Relaxed structures from a DFT study of interstitial O in amorphous InGaZnO4 (cooled at 270 K/ps)

They can include metastable forms and reference structures, such as a clean host or a free molecule. Learned potentials proposed many of the starting structures, and made any amorphous part.

A periodic cell (24 Ga, 24 In, 96 O and 24 Zn atoms), relaxed in r2SCAN:
168
Lattice="12.9055 0 0 0 12.9055 0 0 0 12.9055" pbc="T T T"
Zn 11.786 2.047 0.088
Ga 3.944 2.883 0.209
O 6.076 9.778 0.241
In 9.795 7.321 0.448
O 0.462 0.924 0.453
O 2.338 7.598 0.479
Zn 1.407 11.348 0.737
O 10.732 5.492 0.79
In 3.874 6.223 0.814
O 3.049 10.124 0.776
O 12.83 10.193 0.856
O 5.543 12.643 0.859
In 0.366 6.965 1.035
O 8.032 4.181 1.183
O 1.17 5.041 1.174
O 9.261 11.118 1.227
O 5.538 2.926 1.375
O 8.279 8.416 1.353
In 9.801 0.226 1.504
O 10.663 2.389 1.742
O 3.026 2.303 1.843
Zn 9.832 4.129 1.78
O 11.452 7.78 1.828
Ga 1.428 1.26 2.01
In 6.342 8.708 2.108
Ga 2.865 8.902 2.15
O 1.92 12.438 2.234
O 4.447 7.834 2.251
Ga 6.847 3.766 2.427
Zn 6.587 12.007 2.433
Zn 12.204 9.469 2.494
O 3.814 5.195 2.617
O 1.154 8.274 2.732
O 8.134 0.247 2.792
Zn 9.048 9.87 2.754
In 2.014 4.168 2.906
In 4.767 1.765 3.021
O 0.611 2.573 3
O 11.295 0.108 3.095
Zn 10.764 6.651 3.246
O 7.1 10.285 3.27
In 11.569 2.177 3.648
O 9.526 5.139 3.582
O 6.516 5.153 3.557
O 4.995 12.693 3.638
O 3.181 9.876 3.737
O 6.845 2.492 3.817
O 10.839 10.096 3.78
In 2.997 11.892 3.884
In 4.715 6.445 4.032
O 6.556 7.603 4.025
O 9.219 7.742 4.031
Ga 7.998 6.278 4.132
Ga 8.075 1.158 4.357
Ga 11.214 11.798 4.452
O 4.287 2.957 4.63
O 1.702 5.421 4.556
In 1.413 7.454 4.639
O 2.305 0.79 4.664
O 9.603 2.175 4.675
O 12.138 7.172 4.655
O 11.724 4.104 5.14
O 0.058 11.71 5.212
O 3.603 7.685 5.337
In 6.067 3.878 5.388
In 6.813 9.146 5.412
Zn 5.643 12.153 5.429
In 9.581 4.081 5.601
In 10.316 8.591 5.556
Ga 0.881 0.4 5.724
O 12.416 1.629 5.664
Ga 3.439 9.529 5.699
O 7.323 0.192 5.771
O 7.923 5.341 5.81
O 5.196 10.33 5.791
O 10.189 12.521 5.8
Zn 3.372 1.891 5.929
O 4.763 5.393 5.935
Ga 11.952 5.827 5.869
O 8.626 9.838 6.029
O 2.713 11.261 6.031
Zn 2.761 4.874 6.116
O 1.469 8.93 6.071
Ga 0.343 10.332 6.425
Zn 10.521 1.35 6.454
O 1.99 3.117 6.476
Ga 0.136 3.274 6.51
O 10.444 6.575 6.724
O 11.563 9.649 6.691
O 4.641 0.464 6.84
O 6.808 2.745 6.911
O 0.219 5.109 7.06
O 6.48 7.783 7.065
In 8.822 11.608 7.066
O 10.159 2.998 7.282
O 1.637 0.4 7.438
Ga 6.415 1.02 7.529
Zn 8.188 6.402 7.455
In 4.541 6.985 7.476
Ga 3.219 12.286 7.469
O 2.818 5.865 7.81
O 3.56 8.915 7.901
Zn 1.657 8.635 8.247
O 12.84 2.664 8.318
O 0.605 10.475 8.254
O 7.341 12.464 8.281
Zn 11.077 7.011 8.507
Zn 6.74 3.641 8.684
O 0.371 7.334 8.716
O 8.632 7.876 8.652
Zn 11.491 10.092 8.664
O 10.099 11.383 8.651
Ga 1.385 1.663 8.814
O 8.08 4.982 8.796
Ga 0.534 5.529 8.848
Zn 3.114 4.342 8.933
Ga 6.887 8.363 8.938
O 6.14 10.122 9
O 3.09 2.295 9.075
O 3.297 11.51 9.112
In 10.945 3.161 9.199
Ga 4.297 9.955 9.244
O 6.178 1.765 9.255
O 11.603 5.237 9.439
O 5.469 7.266 9.52
O 4.935 4.197 9.559
O 10.101 1.343 9.738
O 11.168 8.498 9.696
Ga 6.985 11.596 9.867
Ga 4.655 2.371 10.052
O 1.61 4.772 10.079
In 1.223 11.332 10.103
O 0.875 0.553 10.195
Zn 9.388 8.259 10.438
In 10.373 12.354 10.477
Ga 8.465 5.11 10.581
Zn 12.865 8.047 10.561
O 1.468 9.28 10.578
Zn 5.375 5.679 10.793
O 12.067 11.17 10.806
O 9.72 3.755 10.949
O 7.426 8.778 10.973
O 8.414 11.57 11.044
O 4.279 9.535 11.088
O 5.696 12.204 11.066
Zn 9.263 1.88 11.408
O 6.913 4.644 11.36
O 9.469 6.463 11.352
In 11.272 5.172 11.649
Ga 5.761 8.504 11.687
O 5.041 2.016 11.83
Ga 1.569 0.835 11.876
O 12.434 3.441 11.851
O 12.72 6.715 11.938
O 2.445 2.392 12.027
Zn 2.574 8.904 12.036
O 2.374 12.048 11.989
In 1.451 4.277 12.081
O 10.055 9.08 12.193
Ga 6.231 0.611 12.264
O 10.49 0.62 12.449
O 5.279 6.91 12.359
Zn 11.613 10.152 12.351
O 7.758 1.526 12.505
O 3.62 4.6 12.475
In 8.233 10.132 12.606
In 4.441 11.245 12.565
Zn 7.049 3.321 12.651
